Relaxed structures: Pnma Ni2Si(101) on I4/mmm SrGa4(101)

3 cells of Ni2Si(101) on 4 of SrGa4(101), with [10-1] along [010]; the film is strained by +3.8% and +3.1% in the plane and −3.8% along its normal. The learned potential PET-MAD placed the film on the substrate, for up to three pairs of terminations. DFT then relaxed up to 6 Å on each side of the interface, with the rest of the substrate held and the rest of the film rigid, and the same atoms of each slab alone.

The interface (48 Ga, 72 Ni, 36 Si and 12 Sr atoms), relaxed in r2SCAN+rVV10:
168
Lattice="-8.8104 0 0 0 -11.5182 0 0 0 35.84" pbc="T T F"
Ga -8.802 -11.487 6.645
Ga -4.396 -11.487 6.645
Ga -6.599 -5.728 6.645
Ga -2.194 -5.728 6.645
Ga -8.799 -6.849 6.872
Ga -4.394 -6.849 6.872
Ga -6.596 -1.09 6.872
Ga -2.191 -1.09 6.872
Sr -6.599 -9.206 7.941
Sr -2.194 -9.206 7.941
Sr -8.802 -3.447 7.941
Sr -4.397 -3.447 7.941
Ga -6.615 -5.832 9.212
Ga -2.21 -5.832 9.212
Ga -4.412 -0.073 9.212
Ga -0.007 -0.073 9.212
Ga -4.412 -7.172 9.563
Ga -0.007 -7.172 9.563
Ga -6.615 -1.413 9.563
Ga -2.209 -1.413 9.563
Ga -8.805 -9.445 10.629
Ga -4.399 -9.445 10.629
Ga -6.602 -3.686 10.629
Ga -2.197 -3.686 10.629
Ga -6.605 -10.792 11.126
Ga -2.2 -10.792 11.126
Ga -8.808 -5.033 11.126
Ga -4.402 -5.033 11.126
Sr -6.608 -7.444 12.175
Sr -2.203 -7.444 12.175
Sr -4.405 -1.685 12.175
Sr 0 -1.685 12.175
Ga -4.41 -9.82 13.209
Ga -6.597 -4.084 13.235
Ga 0 -9.851 13.259
Ga -2.221 -4.083 13.25
Ga -6.619 -11.198 13.644
Ga -2.184 -11.201 13.64
Ga -4.409 -5.448 13.658
Ga -0.015 -5.415 13.676
Ga -6.587 -1.913 14.791
Ga -2.176 -1.915 14.804
Ga -4.412 -7.659 14.878
Ga -0.005 -7.672 14.854
Ga -6.616 -9.009 15.069
Ga -2.204 -9.016 15.057
Ga -4.402 -3.254 15.138
Ga -8.774 -3.208 15.131
Sr -4.397 -11.39 16.03
Sr -6.664 -5.647 16.21
Sr -2.187 -5.632 16.294
Sr -8.741 -11.436 16.48
Ga -0.204 -7.959 17.442
Ga -6.233 -1.929 17.41
Ga -2.485 -1.86 17.393
Ga -2.436 -9.521 17.497
Ga -6.219 -9.414 17.508
Ga -4.442 -7.497 17.548
Ga -4.468 -3.844 17.626
Ga -0.188 -3.411 17.593
Ni -2.618 -11.459 18.88
Ni -2.481 -7.628 18.916
Ni -2.455 -3.696 18.894
Ni -6.423 -11.418 19.076
Ni -4.351 -9.506 19.087
Ni -4.364 -1.823 19.095
Ni -6.403 -7.591 19.204
Ni -4.09 -5.669 19.166
Ni -6.423 -3.716 19.182
Si -7.856 -9.539 19.269
Si -7.662 -5.65 19.26
Si -7.832 -1.775 19.272
Ni -0.093 -7.505 19.747
Ni -0.185 -11.421 19.789
Si -1.774 -5.663 19.918
Ni -0.094 -3.797 19.858
Si -1.791 -9.55 20.019
Si -1.763 -1.799 20.008
Si -4.442 -11.425 20.415
Si -4.369 -7.577 20.478
Si -4.369 -3.751 20.47
Ni -6.141 -9.52 20.878
Ni -6.032 -5.658 20.887
Ni -6.149 -1.798 20.879
Ni -2.109 -11.435 21.304
Ni -2.021 -7.595 21.303
Ni -2.063 -3.736 21.302
Ni -8.739 -9.469 21.414
Ni -8.746 -5.684 21.442
Ni -8.734 -1.829 21.447
Si -7.401 -11.414 21.552
Ni -3.711 -9.5 21.631
Si -7.365 -7.567 21.562
Si -7.361 -3.759 21.593
Ni -3.723 -1.825 21.641
Ni -3.653 -5.675 21.701
Ni -5.339 -11.418 22.549
Ni -5.333 -7.593 22.578
Ni -5.322 -3.738 22.572
Si -1.722 -9.511 22.909
Si -1.694 -5.671 22.93
Si -1.727 -1.826 22.91
Ni -0.332 -11.417 23.131
Ni -0.31 -7.593 23.146
Ni -0.322 -3.746 23.139
Ni -6.998 -9.504 23.21
Ni -6.973 -5.662 23.211
Ni -6.981 -1.822 23.219
Ni -2.972 -11.43 23.534
Ni -2.961 -7.597 23.524
Ni -2.962 -3.752 23.531
Si -4.689 -9.511 23.744
Si -4.684 -1.816 23.744
Si -4.689 -5.665 23.75
Si -7.226 -11.421 24.514
Si -7.226 -7.581 24.514
Si -7.226 -3.742 24.514
Ni -0.182 -9.505 24.8
Ni -0.182 -5.665 24.8
Ni -0.182 -1.826 24.8
Ni -4.88 -11.421 25.117
Ni -4.88 -7.582 25.117
Ni -4.88 -3.742 25.117
Ni -2.872 -9.516 25.166
Ni -2.872 -5.677 25.166
Ni -2.872 -1.837 25.166
Si -1.488 -11.43 25.338
Si -1.488 -7.59 25.338
Si -1.488 -3.751 25.338
Ni -6.58 -9.499 25.672
Ni -6.58 -5.66 25.672
Ni -6.58 -1.821 25.672
Ni -8.355 -11.426 26.499
Ni -8.355 -7.587 26.499
Ni -8.355 -3.747 26.499
Si -4.551 -9.505 26.796
Si -4.551 -5.665 26.796
Si -4.551 -1.826 26.796
Ni -3.158 -11.428 26.932
Ni -3.158 -7.589 26.932
Ni -3.158 -3.749 26.932
Ni -1.239 -9.509 27.011
Ni -1.239 -5.67 27.011
Ni -1.239 -1.831 27.011
Ni -5.973 -11.421 27.269
Ni -5.973 -7.582 27.269
Ni -5.973 -3.742 27.269
Si -7.657 -9.505 27.729
Si -7.657 -5.665 27.729
Si -7.657 -1.826 27.729
Si -1.505 -11.424 28.597
Si -1.505 -7.585 28.597
Si -1.505 -3.746 28.597
Ni -3.096 -9.507 28.659
Ni -3.096 -5.668 28.659
Ni -3.096 -1.828 28.659
Ni -5.656 -9.503 28.88
Ni -5.656 -5.664 28.88
Ni -5.656 -1.824 28.88
Ni -7.754 -11.425 28.968
Si -4.406 -11.424 28.998
Ni -7.754 -7.586 28.968
Si -4.406 -7.585 28.998
Ni -7.754 -3.746 28.968
Si -4.406 -3.745 28.998
Ni -0.524 -9.505 29.287
Ni -0.524 -5.666 29.287
Ni -0.524 -1.826 29.287

The strained slab of Pnma Ni2Si(101) alone (72 Ni and 36 Si atoms), relaxed in r2SCAN+rVV10:
108
Lattice="-8.8104 0 0 0 -11.5182 0 0 0 24" pbc="T T F"
Ni -2.593 -11.427 6.831
Ni -2.593 -7.588 6.831
Ni -2.593 -3.749 6.831
Si -7.573 -9.507 7.06
Si -7.573 -5.667 7.06
Si -7.573 -1.828 7.06
Ni -6.313 -11.426 7.231
Ni -4.176 -9.508 7.186
Ni -6.313 -7.587 7.231
Ni -4.176 -5.668 7.186
Ni -6.313 -3.748 7.231
Ni -4.176 -1.829 7.186
Ni -0.012 -11.427 7.468
Si -1.619 -9.508 7.493
Ni -0.012 -7.587 7.468
Si -1.619 -5.668 7.493
Ni -0.012 -3.748 7.468
Si -1.619 -1.829 7.493
Si -4.276 -11.428 8.394
Si -4.276 -7.588 8.394
Si -4.276 -3.749 8.394
Ni -6.035 -9.506 8.821
Ni -6.035 -5.667 8.821
Ni -6.035 -1.827 8.821
Ni -1.901 -11.429 9.108
Ni -1.901 -7.59 9.108
Ni -1.901 -3.75 9.108
Ni -8.771 -9.507 9.18
Ni -8.771 -5.668 9.18
Ni -8.771 -1.828 9.18
Si -7.395 -11.426 9.36
Si -7.395 -7.587 9.36
Si -7.395 -3.747 9.36
Ni -3.627 -9.509 9.66
Ni -3.627 -5.669 9.66
Ni -3.627 -1.83 9.66
Ni -5.357 -11.424 10.455
Ni -5.357 -7.585 10.455
Ni -5.357 -3.745 10.455
Si -1.635 -9.509 10.761
Si -1.635 -5.67 10.761
Si -1.635 -1.83 10.761
Ni -0.266 -11.427 10.974
Ni -7.044 -9.503 11.045
Ni -0.266 -7.587 10.974
Ni -7.044 -5.663 11.045
Ni -0.266 -3.748 10.974
Ni -7.044 -1.824 11.045
Ni -2.929 -11.432 11.341
Ni -2.929 -7.593 11.341
Ni -2.929 -3.753 11.341
Si -4.737 -9.504 11.627
Si -4.737 -5.665 11.627
Si -4.737 -1.825 11.627
Si -7.214 -11.422 12.358
Si -7.214 -7.582 12.358
Si -7.214 -3.743 12.358
Ni -0.17 -9.506 12.644
Ni -0.17 -5.666 12.644
Ni -0.17 -1.827 12.644
Ni -4.868 -11.422 12.961
Ni -2.86 -9.517 13.01
Ni -4.868 -7.582 12.961
Ni -2.86 -5.678 13.01
Ni -4.868 -3.743 12.961
Ni -2.86 -1.838 13.01
Si -1.476 -11.43 13.182
Si -1.476 -7.591 13.182
Si -1.476 -3.752 13.182
Ni -6.568 -9.5 13.516
Ni -6.568 -5.661 13.516
Ni -6.568 -1.822 13.516
Ni -8.343 -11.427 14.343
Ni -8.343 -7.588 14.343
Ni -8.343 -3.748 14.343
Si -4.539 -9.506 14.64
Si -4.539 -5.666 14.64
Si -4.539 -1.827 14.64
Ni -3.146 -11.429 14.776
Ni -3.146 -7.589 14.776
Ni -3.146 -3.75 14.776
Ni -1.227 -9.51 14.855
Ni -1.227 -5.671 14.855
Ni -1.227 -1.832 14.855
Ni -5.961 -11.422 15.113
Ni -5.961 -7.583 15.113
Ni -5.961 -3.743 15.113
Si -7.645 -9.506 15.573
Si -7.645 -5.666 15.573
Si -7.645 -1.827 15.573
Si -1.493 -11.425 16.441
Si -1.493 -7.586 16.441
Si -1.493 -3.747 16.441
Ni -3.084 -9.508 16.503
Ni -3.084 -5.669 16.503
Ni -3.084 -1.829 16.503
Ni -5.644 -9.504 16.724
Ni -5.644 -5.664 16.724
Ni -5.644 -1.825 16.724
Ni -7.742 -11.426 16.811
Si -4.394 -11.425 16.842
Ni -7.742 -7.587 16.811
Si -4.394 -7.586 16.842
Ni -7.742 -3.747 16.811
Si -4.394 -3.746 16.842
Ni -0.512 -9.506 17.131
Ni -0.512 -5.667 17.131
Ni -0.512 -1.827 17.131

The interface (48 Ga, 72 Ni, 36 Si and 12 Sr atoms), relaxed in r2SCAN+rVV10:
168
Lattice="-8.8104 0 0 0 -11.5182 0 0 0 35.84" pbc="T T F"
Ga -8.802 -11.487 6.514
Ga -4.396 -11.487 6.514
Ga -6.599 -5.728 6.514
Ga -2.194 -5.728 6.514
Ga -8.799 -6.849 6.742
Ga -4.394 -6.849 6.742
Ga -6.596 -1.09 6.742
Ga -2.191 -1.09 6.742
Sr -6.599 -9.206 7.81
Sr -2.194 -9.206 7.81
Sr -8.802 -3.447 7.81
Sr -4.397 -3.447 7.81
Ga -6.615 -5.832 9.081
Ga -2.21 -5.832 9.081
Ga -4.412 -0.073 9.081
Ga -0.007 -0.073 9.081
Ga -4.412 -7.172 9.433
Ga -0.007 -7.172 9.433
Ga -6.615 -1.413 9.433
Ga -2.209 -1.413 9.433
Ga -8.805 -9.445 10.498
Ga -4.399 -9.445 10.498
Ga -6.602 -3.686 10.498
Ga -2.197 -3.686 10.498
Ga -6.605 -10.792 10.996
Ga -2.2 -10.792 10.996
Ga -8.808 -5.033 10.996
Ga -4.402 -5.033 10.996
Sr -6.608 -7.444 12.044
Sr -2.203 -7.444 12.044
Sr -4.405 -1.685 12.044
Sr 0 -1.685 12.044
Ga -8.78 -9.858 13.088
Ga -4.429 -9.795 13.114
Ga -2.232 -4.103 13.074
Ga -6.602 -4.029 13.171
Ga -2.206 -11.164 13.467
Ga -8.79 -5.408 13.519
Ga -6.578 -11.186 13.629
Ga -4.48 -5.436 13.554
Ga -8.753 -7.695 14.561
Ga -2.17 -1.88 14.57
Ga -4.485 -7.651 14.785
Ga -2.234 -8.965 14.861
Ga -8.771 -3.22 14.927
Ga -6.526 -1.943 14.952
Ga -4.328 -3.269 15.054
Ga -6.606 -8.993 15.283
Sr -2.211 -5.711 15.864
Sr -8.782 -11.403 16.041
Sr -4.385 -11.35 16.029
Sr -6.664 -5.595 16.531
Ga -0.286 -7.898 17.065
Ga -2.268 -1.82 17.132
Ga -2.269 -9.465 17.278
Ga -0.533 -3.646 17.303
Ga -4.11 -7.516 17.507
Ga -4.034 -3.769 17.565
Ga -6.03 -1.851 17.794
Ga -6.075 -9.406 17.868
Ni -0.799 -5.624 18.916
Si -7.932 -11.377 18.985
Ni -0.692 -9.54 19.002
Si -7.774 -7.507 18.964
Si -7.737 -3.7 18.982
Ni -0.779 -1.726 18.997
Ni -3.532 -5.634 19.119
Ni -5.68 -11.403 19.173
Ni -3.671 -9.463 19.165
Ni -3.575 -1.782 19.155
Ni -5.582 -7.506 19.32
Ni -5.555 -3.704 19.304
Si -2.249 -11.358 19.405
Si -2.176 -7.535 19.444
Si -2.176 -3.737 19.535
Ni -7.276 -5.613 20.04
Ni -7.283 -9.446 20.089
Ni -7.306 -1.769 20.069
Ni -0.382 -11.388 20.821
Ni -0.293 -7.539 20.76
Si -5.156 -5.624 20.807
Ni -0.265 -3.698 20.784
Si -5.205 -9.448 20.9
Si -5.2 -1.773 20.855
Ni -3.91 -11.375 21.003
Ni -3.848 -7.538 21.061
Ni -3.876 -3.699 21.093
Ni -2.013 -9.443 21.157
Ni -1.959 -5.618 21.188
Ni -2.004 -1.809 21.185
Ni -6.568 -11.381 21.567
Ni -6.555 -7.501 21.601
Ni -6.548 -3.718 21.583
Si -8.545 -9.465 21.939
Si -8.483 -5.624 21.93
Si -8.523 -1.774 21.949
Si -2.152 -11.377 22.528
Si -2.101 -7.541 22.552
Si -2.096 -3.706 22.556
Ni -3.915 -9.471 22.808
Ni -3.918 -5.627 22.799
Ni -3.927 -1.752 22.799
Ni -8.569 -11.375 23.211
Ni -6.585 -9.456 23.223
Ni -8.577 -7.545 23.195
Ni -8.567 -3.7 23.205
Ni -6.581 -1.781 23.235
Ni -6.586 -5.613 23.265
Si -5.202 -11.374 23.452
Si -5.189 -7.539 23.462
Si -5.187 -3.697 23.455
Ni -1.466 -9.468 23.7
Ni -1.454 -5.621 23.71
Ni -1.465 -1.774 23.699
Ni -3.18 -11.378 24.583
Ni -3.18 -7.539 24.583
Ni -3.18 -3.7 24.583
Si -8.254 -9.457 24.895
Si -8.254 -5.618 24.895
Si -8.254 -1.778 24.895
Ni -6.887 -11.378 25.048
Ni -6.887 -7.539 25.048
Ni -6.887 -3.699 25.048
Ni -4.865 -9.457 25.08
Ni -4.865 -5.618 25.08
Ni -4.865 -1.779 25.08
Ni -0.721 -11.378 25.448
Ni -0.721 -7.539 25.448
Ni -0.721 -3.7 25.448
Si -2.528 -9.458 25.724
Si -2.528 -5.619 25.724
Si -2.528 -1.779 25.724
Si -5 -11.377 26.387
Si -5 -7.537 26.387
Si -5 -3.698 26.387
Ni -6.765 -9.455 26.706
Ni -6.765 -5.616 26.706
Ni -6.765 -1.776 26.706
Ni -2.661 -11.379 27.008
Ni -2.661 -7.539 27.008
Ni -2.661 -3.7 27.008
Ni -0.697 -9.457 27.139
Ni -0.697 -5.618 27.139
Ni -0.697 -1.778 27.139
Si -8.18 -11.375 27.474
Ni -4.3 -9.458 27.494
Si -8.18 -7.536 27.474
Ni -4.3 -5.619 27.494
Si -8.18 -3.696 27.474
Ni -4.3 -1.779 27.494
Ni -6.121 -11.371 28.397
Ni -6.121 -7.532 28.397
Ni -6.121 -3.693 28.397
Si -2.385 -9.457 28.811
Si -2.385 -5.618 28.811
Si -2.385 -1.778 28.811
Ni -1.134 -11.377 28.876
Ni -7.789 -9.453 28.902
Ni -1.134 -7.538 28.876
Ni -7.789 -5.614 28.902
Ni -1.134 -3.698 28.876
Ni -7.789 -1.774 28.902
Ni -3.802 -11.377 29.152
Ni -3.802 -7.538 29.152
Ni -3.802 -3.698 29.152
Si -5.495 -9.452 29.422
Si -5.495 -5.613 29.422
Si -5.495 -1.773 29.422

The strained slab of Pnma Ni2Si(101) alone (72 Ni and 36 Si atoms), relaxed in r2SCAN+rVV10:
108
Lattice="-8.8104 0 0 0 -11.5182 0 0 0 24" pbc="T T F"
Si -7.894 -11.378 6.731
Si -7.894 -7.538 6.731
Si -7.894 -3.699 6.731
Ni -0.753 -9.458 6.94
Ni -0.753 -5.619 6.94
Ni -0.753 -1.779 6.94
Ni -5.626 -11.378 7.2
Si -2.148 -11.378 7.177
Ni -3.369 -9.458 7.188
Ni -5.626 -7.538 7.2
Si -2.148 -7.538 7.177
Ni -3.369 -5.619 7.188
Ni -5.626 -3.699 7.2
Si -2.148 -3.699 7.177
Ni -3.369 -1.779 7.188
Ni -7.274 -9.458 7.752
Ni -7.274 -5.619 7.752
Ni -7.274 -1.779 7.752
Si -5.162 -9.458 8.549
Si -5.162 -5.619 8.549
Si -5.162 -1.779 8.549
Ni -0.292 -11.378 8.643
Ni -0.292 -7.538 8.643
Ni -0.292 -3.699 8.643
Ni -3.796 -11.378 8.88
Ni -3.796 -7.538 8.88
Ni -3.796 -3.699 8.88
Ni -1.886 -9.458 9.116
Ni -1.886 -5.619 9.116
Ni -1.886 -1.779 9.116
Ni -6.579 -11.378 9.441
Ni -6.579 -7.538 9.441
Ni -6.579 -3.699 9.441
Si -8.378 -9.458 9.731
Si -8.378 -5.618 9.731
Si -8.378 -1.779 9.731
Si -2.088 -11.378 10.427
Si -2.088 -7.538 10.427
Si -2.088 -3.699 10.427
Ni -3.944 -9.458 10.599
Ni -3.944 -5.619 10.599
Ni -3.944 -1.779 10.599
Ni -8.56 -11.377 11.054
Ni -6.565 -9.458 11.119
Ni -8.56 -7.538 11.054
Ni -6.565 -5.619 11.119
Ni -8.56 -3.699 11.054
Ni -6.565 -1.779 11.119
Si -5.174 -11.377 11.284
Si -5.174 -7.538 11.284
Si -5.174 -3.699 11.284
Ni -1.439 -9.458 11.582
Ni -1.439 -5.619 11.582
Ni -1.439 -1.779 11.582
Ni -3.164 -11.378 12.433
Ni -3.164 -7.539 12.433
Ni -3.164 -3.699 12.433
Si -8.238 -9.457 12.744
Si -8.238 -5.618 12.744
Si -8.238 -1.778 12.744
Ni -6.871 -11.378 12.898
Ni -4.849 -9.457 12.929
Ni -6.871 -7.538 12.898
Ni -4.849 -5.618 12.929
Ni -6.871 -3.699 12.898
Ni -4.849 -1.778 12.929
Ni -0.705 -11.378 13.298
Ni -0.705 -7.539 13.298
Ni -0.705 -3.699 13.298
Si -2.512 -9.458 13.574
Si -2.512 -5.618 13.574
Si -2.512 -1.779 13.574
Si -4.984 -11.376 14.237
Si -4.984 -7.537 14.237
Si -4.984 -3.698 14.237
Ni -6.749 -9.455 14.555
Ni -6.749 -5.615 14.555
Ni -6.749 -1.776 14.555
Ni -2.645 -11.379 14.858
Ni -2.645 -7.539 14.858
Ni -2.645 -3.7 14.858
Ni -0.681 -9.457 14.989
Ni -0.681 -5.618 14.989
Ni -0.681 -1.778 14.989
Si -8.164 -11.375 15.324
Ni -4.284 -9.458 15.344
Si -8.164 -7.535 15.324
Ni -4.284 -5.618 15.344
Si -8.164 -3.696 15.324
Ni -4.284 -1.779 15.344
Ni -6.105 -11.371 16.246
Ni -6.105 -7.532 16.246
Ni -6.105 -3.692 16.246
Ni -1.118 -11.377 16.726
Si -2.369 -9.457 16.661
Ni -1.118 -7.537 16.726
Si -2.369 -5.617 16.661
Ni -1.118 -3.698 16.726
Si -2.369 -1.778 16.661
Ni -7.773 -9.453 16.752
Ni -7.773 -5.613 16.752
Ni -7.773 -1.774 16.752
Ni -3.786 -11.377 17.002
Ni -3.786 -7.537 17.002
Ni -3.786 -3.698 17.002
Si -5.479 -9.452 17.271
Si -5.479 -5.612 17.271
Si -5.479 -1.773 17.271

The interface (48 Ga, 72 Ni, 36 Si and 12 Sr atoms), relaxed in r2SCAN+rVV10:
168
Lattice="-8.8104 0 0 0 -11.5182 0 0 0 35.84" pbc="T T F"
Sr -6.611 -10.954 6.643
Sr -2.206 -10.954 6.643
Sr -4.409 -5.195 6.643
Sr -0.003 -5.195 6.643
Ga -6.61 -7.586 7.187
Ga -2.205 -7.586 7.187
Ga -4.407 -1.826 7.187
Ga -0.002 -1.826 7.187
Ga -4.407 -8.793 7.869
Ga -0.002 -8.793 7.869
Ga -6.609 -3.034 7.869
Ga -2.204 -3.034 7.869
Ga -4.408 -11.19 8.941
Ga -0.003 -11.19 8.941
Ga -6.61 -5.431 8.941
Ga -2.205 -5.431 8.941
Ga -4.41 -6.762 9.491
Ga -0.005 -6.762 9.491
Ga -6.612 -1.003 9.491
Ga -2.207 -1.003 9.491
Sr -6.61 -9.15 10.485
Sr -2.205 -9.15 10.485
Sr -4.408 -3.39 10.485
Sr -0.003 -3.39 10.485
Ga -6.609 -5.828 11.53
Ga -2.203 -5.828 11.53
Ga -4.406 -0.069 11.53
Ga -0.001 -0.069 11.53
Ga -4.405 -7.132 12.066
Ga 0 -7.132 12.066
Ga -6.608 -1.373 12.066
Ga -2.203 -1.373 12.066
Ga -0.007 -9.409 12.987
Ga -4.414 -9.421 13.123
Ga -6.568 -3.669 13.09
Ga -2.225 -3.65 13.074
Ga -0.009 -4.943 13.369
Ga -6.616 -10.744 13.508
Ga -2.198 -10.735 13.497
Ga -4.387 -4.996 13.55
Sr -8.808 -1.733 14.547
Sr -6.617 -7.415 14.62
Sr -4.392 -1.651 14.622
Sr -2.229 -7.481 14.706
Ga -8.766 -9.975 15.43
Ga -2.267 -4.044 15.725
Ga -4.379 -9.841 15.811
Ga -0.069 -5.42 15.814
Ga -6.643 -4.063 15.839
Ga -6.536 -11.231 16.114
Ga -2.176 -11.193 16.131
Ga -4.442 -5.465 16.142
Ga -6.844 -1.776 17.341
Ga -1.786 -1.798 17.349
Ga -7.168 -9.231 17.378
Ga -4.796 -7.687 17.36
Ga -4.425 -3.223 17.472
Ga -1.435 -9.291 17.578
Ga -0.081 -7.118 17.577
Ga -0.081 -3.751 17.668
Ni -6.983 -11.274 18.817
Ni -6.839 -7.441 18.837
Ni -6.825 -3.539 18.901
Ni -1.947 -11.258 19.087
Ni -8.72 -1.717 19.106
Si -3.363 -9.376 19.238
Ni -1.944 -7.483 19.223
Si -3.178 -5.513 19.191
Ni -8.603 -9.321 19.322
Ni -8.403 -5.486 19.321
Ni -1.956 -3.535 19.317
Si -3.334 -1.623 19.29
Ni -4.511 -11.258 19.747
Ni -4.447 -7.386 19.682
Si -6.076 -5.51 19.85
Ni -4.438 -3.661 19.762
Si -6.123 -9.378 19.891
Si -6.132 -1.623 19.934
Si -8.768 -11.299 20.442
Si -8.703 -3.578 20.54
Si -8.719 -7.395 20.564
Ni -1.704 -9.385 20.914
Ni -1.604 -5.535 20.895
Ni -1.672 -1.602 20.921
Ni -6.456 -11.249 21.252
Ni -6.399 -7.443 21.256
Ni -6.39 -3.576 21.286
Ni -4.329 -9.326 21.403
Ni -4.306 -5.536 21.398
Ni -4.314 -1.687 21.41
Si -2.946 -7.431 21.537
Si -2.981 -11.264 21.555
Si -2.939 -3.602 21.579
Ni -8.072 -9.342 21.749
Ni -8.058 -1.66 21.678
Ni -8.026 -5.5 21.805
Ni -0.918 -11.263 22.569
Ni -0.938 -7.437 22.619
Ni -0.915 -3.58 22.596
Si -6.079 -9.343 22.921
Si -6.04 -5.509 22.921
Si -6.083 -1.668 22.915
Ni -4.712 -11.268 23.124
Ni -4.689 -7.433 23.134
Ni -4.688 -3.588 23.137
Ni -2.593 -9.355 23.213
Ni -2.578 -5.508 23.204
Ni -2.576 -1.672 23.219
Ni -7.341 -11.266 23.512
Ni -7.341 -7.423 23.514
Ni -7.339 -3.579 23.524
Si -0.296 -9.361 23.782
Si -0.302 -5.508 23.791
Si -0.27 -1.66 23.751
Si -2.801 -11.272 24.516
Si -2.801 -7.432 24.516
Si -2.801 -3.593 24.516
Ni -4.567 -9.348 24.802
Ni -4.567 -5.509 24.802
Ni -4.567 -1.669 24.802
Ni -0.455 -11.272 25.119
Ni -0.455 -7.432 25.119
Ni -0.455 -3.593 25.119
Ni -7.258 -9.337 25.169
Ni -7.258 -5.498 25.169
Ni -7.258 -1.658 25.169
Si -5.873 -11.263 25.34
Si -5.873 -7.424 25.34
Si -5.873 -3.584 25.34
Ni -2.155 -9.354 25.674
Ni -2.155 -5.514 25.674
Ni -2.155 -1.675 25.674
Ni -3.93 -11.266 26.501
Ni -3.93 -7.427 26.501
Ni -3.93 -3.588 26.501
Si -0.126 -9.348 26.799
Si -0.126 -5.509 26.799
Si -0.126 -1.67 26.799
Ni -7.544 -11.265 26.935
Ni -7.544 -7.425 26.935
Ni -7.544 -3.586 26.935
Ni -5.625 -9.344 27.013
Ni -5.625 -5.504 27.013
Ni -5.625 -1.665 27.013
Ni -1.549 -11.271 27.271
Ni -1.549 -7.432 27.271
Ni -1.549 -3.593 27.271
Si -3.232 -9.348 27.732
Si -3.232 -5.509 27.732
Si -3.232 -1.669 27.732
Si -5.89 -11.268 28.6
Si -5.89 -7.429 28.6
Si -5.89 -3.589 28.6
Ni -7.482 -9.346 28.662
Ni -7.482 -5.506 28.662
Ni -7.482 -1.667 28.662
Ni -1.231 -9.35 28.883
Ni -1.231 -5.511 28.883
Ni -1.231 -1.671 28.883
Si -8.792 -11.268 29.001
Ni -3.329 -11.268 28.97
Si -8.792 -7.429 29.001
Ni -3.329 -7.428 28.97
Si -8.792 -3.59 29.001
Ni -3.329 -3.589 28.97
Ni -4.909 -9.348 29.289
Ni -4.909 -5.509 29.289
Ni -4.909 -1.669 29.289
